Relaxed crystal structures

CdSnAs2 (R-3m), relaxed in r2SCAN+rVV10:
{"group": "R-3m", "cell": {"a": 3.973, "c": 19.715}, "sites": [["Cd", "3a", 0, 0, 0], ["Sn", "3b", 0, 0, 0.5], ["As", "6c", 0, 0, 0.2488]]}

Ti2MoCd (Fm-3m), relaxed in r2SCAN+rVV10:
{"group": "Fm-3m", "cell": {"a": 6.44}, "sites": [["Cd", "4a", 0, 0, 0], ["Mo", "4b", 0.5, 0.5, 0.5], ["Ti", "8c", 0.25, 0.25, 0.25]]}

Ti2MoCd (P4/mmm), relaxed in r2SCAN+rVV10:
{"group": "P4/mmm", "cell": {"a": 3.243, "c": 6.482}, "sites": [["Cd", "1a", 0, 0, 0], ["Mo", "1b", 0, 0, 0.5], ["Ti", "2h", 0.5, 0.5, 0.282]]}

TiNb2Cd (F-43m), relaxed in r2SCAN+rVV10:
{"group": "F-43m", "cell": {"a": 6.599}, "sites": [["Cd", "4a", 0, 0, 0], ["Nb", "4b", 0.5, 0.5, 0.5], ["Nb", "4c", 0.25, 0.25, 0.25], ["Ti", "4d", 0.75, 0.75, 0.75]]}

TiNb2Cd (P4mm), relaxed in r2SCAN+rVV10:
{"group": "P4mm", "cell": {"a": 3.37, "c": 6.387}, "sites": [["Cd", "1a", 0, 0, 0], ["Ti", "1b", 0.5, 0.5, 0.2625], ["Nb", "1a", 0, 0, 0.4963], ["Nb", "1b", 0.5, 0.5, 0.7189]]}

CdPbBi2 (R-3m), relaxed in r2SCAN+rVV10:
{"group": "R-3m", "cell": {"a": 4.467, "c": 21.292}, "sites": [["Cd", "3a", 0, 0, 0], ["Pb", "3b", 0, 0, 0.5], ["Bi", "6c", 0, 0, 0.2579]]}

CdPbBi2 (R-3m), relaxed in PBE:
{"group": "R-3m", "cell": {"a": 4.57, "c": 21.373}, "sites": [["Cd", "3a", 0, 0, 0], ["Pb", "3b", 0, 0, 0.5], ["Bi", "6c", 0, 0, 0.2585]]}

CdPbBi2 (P4/mmm), relaxed in r2SCAN+rVV10:
{"group": "P4/mmm", "cell": {"a": 3.512, "c": 9.358}, "sites": [["Cd", "1a", 0, 0, 0], ["Pb", "1b", 0, 0, 0.5], ["Bi", "2h", 0.5, 0.5, 0.2305]]}

Nb2CdC (R-3m), relaxed in r2SCAN+rVV10:
{"group": "R-3m", "cell": {"a": 3.141, "c": 21.89}, "sites": [["Cd", "3a", 0, 0, 0], ["C", "3b", 0, 0, 0.5], ["Nb", "6c", 0, 0, 0.2213]]}

Zr2MoCd (P4/mmm), relaxed in r2SCAN+rVV10:
{"group": "P4/mmm", "cell": {"a": 3.427, "c": 6.823}, "sites": [["Cd", "1a", 0, 0, 0], ["Mo", "1b", 0, 0, 0.5], ["Zr", "2h", 0.5, 0.5, 0.276]]}

TiNb2Cd (Cmm2), relaxed in r2SCAN+rVV10:
{"group": "Cmm2", "cell": {"a": 3.416, "b": 4.473, "c": 9.487}, "sites": [["Cd", "2a", 0, 0, 0], ["Ti", "2b", 0, 0.5, 0.255], ["Nb", "2a", 0, 0, 0.4919], ["Nb", "2b", 0, 0.5, 0.7379]]}

Nb2Cd (Fmmm), relaxed in r2SCAN+rVV10:
{"group": "Fmmm", "cell": {"a": 3.488, "b": 4.471, "c": 14.254}, "sites": [["Cd", "4a", 0, 0, 0], ["Nb", "8i", 0, 0, 0.3288]]}

Nb2Cd (Fmmm), relaxed in PBE:
{"group": "Fmmm", "cell": {"a": 3.494, "b": 4.532, "c": 14.388}, "sites": [["Cd", "4a", 0, 0, 0], ["Nb", "8i", 0, 0, 0.3278]]}

Ti2MoCd (Cmmm), relaxed in r2SCAN+rVV10:
{"group": "Cmmm", "cell": {"a": 3.261, "b": 4.682, "c": 8.978}, "sites": [["Cd", "2a", 0, 0, 0], ["Mo", "2d", 0, 0, 0.5], ["Ti", "4l", 0, 0.5, 0.2748]]}

HfNb2Cd (Cmm2), relaxed in r2SCAN+rVV10:
{"group": "Cmm2", "cell": {"a": 3.452, "b": 4.701, "c": 9.501}, "sites": [["Cd", "2a", 0, 0, 0], ["Hf", "2b", 0, 0.5, 0.2672], ["Nb", "2a", 0, 0, 0.5104], ["Nb", "2b", 0, 0.5, 0.744]]}
